Relaxed structures: I-42d CuInTe2(110) on I4/mmm SrO2(001)

2 cells of CuInTe2(110) on 9 of SrO2(001), with [1-11] along [120]; the film is strained by +4.5% and −1.4% in the plane and −0.9% along its normal. The learned potential PET-MAD placed the film on the substrate, for up to three pairs of terminations. DFT then relaxed up to 6 Å on each side of the interface, with the rest of the substrate held and the rest of the film rigid, and the same atoms of each slab alone.

The interface (22 Cu, 22 In, 108 O, 54 Sr and 44 Te atoms), relaxed in r2SCAN+rVV10:
250
Lattice="3.5317 7.0633 0 -14.1266 3.5317 0 0 0 56" pbc="T T F"
O -10.599 3.525 6.569
O -7.067 3.525 6.569
O -3.535 3.525 6.569
O -0.004 3.525 6.569
O -10.599 7.056 6.569
O -7.067 7.056 6.569
O -3.535 7.056 6.569
O -0.004 7.056 6.569
O 3.528 7.056 6.569
Sr -5.301 1.759 7.368
Sr -1.77 1.759 7.368
Sr -12.365 5.291 7.368
Sr -8.833 5.291 7.368
Sr -5.301 5.291 7.368
Sr -1.77 5.291 7.368
Sr 1.762 5.291 7.368
Sr -8.833 8.822 7.368
Sr -5.301 8.822 7.368
O -10.598 3.525 8.077
O -7.066 3.525 8.077
O -3.535 3.525 8.077
O -0.003 3.525 8.077
O -10.598 7.057 8.077
O -7.067 7.057 8.077
O -3.535 7.057 8.077
O -0.003 7.057 8.077
O 3.528 7.057 8.077
O -5.307 1.771 9.921
O -1.775 1.771 9.921
O -12.37 5.303 9.921
O -8.839 5.303 9.921
O -5.307 5.303 9.921
O -1.775 5.303 9.921
O 1.756 5.303 9.921
O -8.839 8.835 9.921
O -5.307 8.835 9.921
Sr -0.005 0 10.672
Sr -10.6 3.532 10.672
Sr -7.068 3.532 10.672
Sr -3.536 3.532 10.672
Sr -0.005 3.532 10.672
Sr -10.6 7.064 10.672
Sr -7.068 7.064 10.672
Sr -3.536 7.064 10.672
Sr -0.005 7.064 10.672
O -5.298 1.766 11.412
O -1.766 1.766 11.412
O -12.361 5.298 11.412
O -8.829 5.298 11.412
O -5.297 5.298 11.412
O -1.766 5.298 11.412
O 1.766 5.298 11.412
O -8.829 8.829 11.412
O -5.298 8.829 11.412
O 0 0 13.235
O -10.595 3.532 13.235
O -7.063 3.532 13.235
O -3.532 3.532 13.235
O 0 3.532 13.235
O -10.595 7.063 13.235
O -7.063 7.063 13.235
O -3.532 7.063 13.235
O 0 7.063 13.235
Sr -5.298 1.766 13.984
Sr -1.766 1.766 13.984
Sr -12.361 5.298 13.984
Sr -8.829 5.298 13.984
Sr -5.297 5.298 13.984
Sr -1.766 5.298 13.984
Sr 1.766 5.298 13.984
Sr -8.829 8.829 13.984
Sr -5.298 8.829 13.984
O 0 0 14.733
O -10.595 3.532 14.733
O -7.063 3.532 14.733
O -3.532 3.532 14.733
O 0 3.532 14.733
O -10.595 7.063 14.733
O -7.063 7.063 14.733
O -3.532 7.063 14.733
O 0 7.063 14.733
O -5.298 1.766 16.555
O -1.766 1.766 16.555
O -12.361 5.298 16.555
O -8.829 5.298 16.555
O -5.297 5.298 16.555
O -1.766 5.298 16.555
O 1.766 5.298 16.555
O -8.829 8.829 16.555
O -5.298 8.829 16.555
Sr 0 0 17.304
Sr -10.595 3.532 17.304
Sr -7.063 3.532 17.304
Sr -3.532 3.532 17.304
Sr 0 3.532 17.304
Sr -10.595 7.063 17.304
Sr -7.063 7.063 17.304
Sr -3.532 7.063 17.304
Sr 0 7.063 17.304
O -5.298 1.766 18.053
O -1.766 1.766 18.053
O -12.361 5.298 18.053
O -8.829 5.298 18.053
O -5.297 5.298 18.053
O -1.766 5.298 18.053
O 1.766 5.298 18.053
O -8.829 8.829 18.053
O -5.298 8.829 18.053
O 0 0 19.875
O -10.595 3.532 19.875
O -7.063 3.532 19.875
O -3.532 3.532 19.875
O 0 3.532 19.875
O -10.595 7.063 19.875
O -7.063 7.063 19.875
O -3.532 7.063 19.875
O 0 7.063 19.875
Sr -5.293 5.309 20.469
Sr -5.299 1.763 20.641
Sr -1.766 1.769 20.613
Sr -12.357 5.299 20.618
Sr -8.83 5.305 20.645
Sr -1.764 5.301 20.643
Sr 1.767 5.295 20.61
Sr -8.822 8.823 20.63
Sr -5.305 8.83 20.642
O -14.112 3.544 21.352
O -10.574 3.531 21.364
O -0.02 3.526 21.36
O -7.006 3.585 21.366
O -3.595 3.595 21.369
O -10.592 7.046 21.36
O -7.005 6.998 21.37
O -3.582 7.034 21.37
O -0.009 7.093 21.357
O 1.748 5.32 23.093
O -8.863 8.796 23.127
O -5.266 1.807 23.186
O -1.738 1.752 23.153
O -12.359 5.312 23.182
O -8.802 5.301 23.212
O -1.788 5.345 23.157
O -5.311 8.728 23.168
Sr -10.589 10.59 23.818
Sr -7.133 3.472 23.89
Sr 0.023 3.532 23.905
Sr -10.624 3.554 23.935
Sr -10.606 7.061 23.903
Sr 0.015 7.052 23.872
Sr -3.413 3.452 23.982
Sr -3.485 7.11 24.011
Sr -7.11 7.12 24.061
O -5.27 5.219 24.188
O 1.779 5.294 24.595
O -8.865 8.864 24.629
O -1.717 1.717 24.654
O -5.264 1.783 24.686
O -12.375 5.295 24.684
O -8.833 5.302 24.715
O -1.738 5.301 24.658
O -5.326 8.936 24.652
O -5.279 6.007 25.466
Te -7.199 3.211 27.327
Te -2.474 3.893 27.401
Te 1.701 4.865 27.437
In -5.01 5.012 27.421
Te -7.643 9.312 27.424
Cu -0.699 5.573 28.015
Cu -9.494 3.97 28.092
In -10.185 9.965 28.13
Te -0.739 7.658 29.455
Cu -2.56 2.562 29.572
Te -9.524 5.99 29.566
Cu -7.714 7.914 29.581
In -3.363 8.678 29.61
Te -5.424 6.708 29.682
Te -0.212 1.462 29.843
In -12.192 6.863 29.759
Te -2.792 4.068 31.65
Te -8.055 9.391 31.669
In -9.49 4.276 31.819
Cu -5.123 5.188 31.769
In -0.726 6.052 31.791
Cu -10.416 10.446 31.82
Te -6.88 3.232 31.939
Te 1.905 5.031 32
Te 0.161 1.473 33.837
Te -5.137 6.771 33.837
In -2.463 2.506 33.978
Cu -12.182 6.924 33.971
In -7.761 7.803 33.978
Cu -3.353 8.69 33.971
Te -9.849 5.837 34.132
Te -1.02 7.603 34.132
Te -7.199 3.189 36.007
Te 1.63 4.955 36.007
Cu -9.534 4.274 36.165
In -5.113 5.157 36.158
Cu -0.704 6.04 36.165
In -10.411 10.455 36.158
Te -2.49 4.121 36.299
Te -7.787 9.419 36.299
Te -9.551 5.888 38.188
Te -0.722 7.654 38.188
Cu -2.47 2.509 38.321
In -12.175 6.92 38.329
Cu -7.768 7.807 38.321
In -3.346 8.686 38.329
Te -0.137 1.422 38.483
Te -5.435 6.72 38.483
Te -2.784 4.072 40.358
Te -8.082 9.369 40.358
In -9.528 4.274 40.509
Cu -5.119 5.157 40.515
In -0.699 6.04 40.509
Cu -10.416 10.454 40.515
Te -6.904 3.239 40.65
Te 1.925 5.004 40.65
Te 0.161 1.473 42.539
Te -5.137 6.771 42.539
In -2.463 2.506 42.679
Cu -12.182 6.924 42.672
In -7.761 7.803 42.679
Cu -3.353 8.69 42.672
Te -9.849 5.837 42.833
Te -1.02 7.603 42.833
Te -7.199 3.189 44.708
Te 1.63 4.955 44.708
Cu -9.536 4.277 44.891
In -5.133 5.164 44.858
Cu -0.707 6.043 44.891
In -10.431 10.462 44.858
Te -2.507 4.135 44.998
Te -7.805 9.432 44.998
Te -9.493 5.982 46.855
Te -0.663 7.748 46.855
In -12.143 6.871 46.996
In -3.314 8.637 46.996
Te -0.16 1.464 47.16
Cu -2.462 2.715 47.169
Te -5.458 6.761 47.16
Cu -7.759 8.012 47.169
In -9.567 3.776 48.55
In -0.738 5.542 48.55
Cu -5.004 4.693 48.551
Cu -10.302 9.991 48.551
Te -6.93 3.168 49.309
Te 1.899 4.934 49.309
Te -2.767 3.927 49.412
Te -8.065 9.225 49.412

The strained slab of I-42d CuInTe2(110) alone (22 Cu, 22 In and 44 Te atoms), relaxed in r2SCAN+rVV10:
88
Lattice="3.5317 7.0633 0 -14.1266 3.5317 0 0 0 35.84" pbc="T T F"
Te -7.094 3.163 6.909
Te -2.347 4.019 6.873
Te 1.735 4.93 6.909
Te -7.645 9.316 6.874
Cu -9.428 3.867 7.678
In -4.844 4.651 7.725
Cu -0.599 5.633 7.677
In -10.142 9.949 7.724
Cu -2.548 2.677 9.055
Te -9.547 5.95 9.099
Te -0.718 7.716 9.099
Cu -7.845 7.973 9.055
In -12.207 6.89 9.221
In -3.378 8.655 9.221
Te -0.212 1.477 9.399
Te -5.509 6.774 9.399
Te -2.766 4.093 11.229
Te -8.063 9.39 11.229
In -9.508 4.293 11.39
Cu -5.124 5.163 11.388
In -0.678 6.059 11.39
Cu -10.421 10.461 11.388
Te -6.896 3.236 11.534
Te 1.933 5.002 11.534
Te 0.166 1.479 13.42
Te -5.131 6.777 13.42
In -2.458 2.512 13.561
Cu -12.177 6.93 13.553
In -7.755 7.809 13.561
Cu -3.348 8.696 13.553
Te -9.844 5.843 13.715
Te -1.015 7.609 13.715
Te -7.193 3.195 15.59
Te 1.636 4.961 15.59
Cu -9.528 4.28 15.747
In -5.107 5.163 15.741
Cu -0.699 6.046 15.747
In -10.405 10.461 15.741
Te -2.484 4.128 15.882
Te -7.781 9.425 15.882
Te -9.546 5.894 17.771
Te -0.717 7.66 17.771
Cu -2.465 2.515 17.904
In -12.17 6.926 17.912
Cu -7.762 7.813 17.904
In -3.34 8.692 17.912
Te -0.132 1.429 18.065
Te -5.429 6.726 18.065
Te -2.779 4.078 19.94
Te -8.076 9.376 19.94
In -9.522 4.281 20.091
Cu -5.113 5.163 20.098
In -0.693 6.047 20.091
Cu -10.411 10.46 20.098
Te -6.899 3.245 20.233
Te 1.931 5.011 20.233
Te 0.166 1.479 22.122
Te -5.131 6.777 22.122
In -2.458 2.512 22.262
Cu -12.177 6.93 22.254
In -7.755 7.809 22.262
Cu -3.348 8.696 22.254
Te -9.844 5.843 22.416
Te -1.015 7.609 22.416
Te -7.193 3.195 24.291
Te 1.636 4.961 24.291
In -5.128 5.171 24.441
In -10.425 10.468 24.441
Cu -9.53 4.283 24.474
Cu -0.701 6.049 24.474
Te -2.502 4.141 24.58
Te -7.799 9.439 24.58
Te -9.487 5.988 26.438
Te -0.658 7.754 26.438
In -12.137 6.878 26.579
In -3.308 8.643 26.579
Te -0.155 1.47 26.743
Te -5.452 6.767 26.743
Cu -2.456 2.721 26.751
Cu -7.753 8.018 26.751
In -9.562 3.783 28.133
Cu -4.999 4.699 28.134
In -0.733 5.549 28.133
Cu -10.296 9.997 28.134
Te -6.925 3.174 28.891
Te 1.905 4.94 28.891
Te -2.761 3.934 28.995
Te -8.059 9.231 28.995
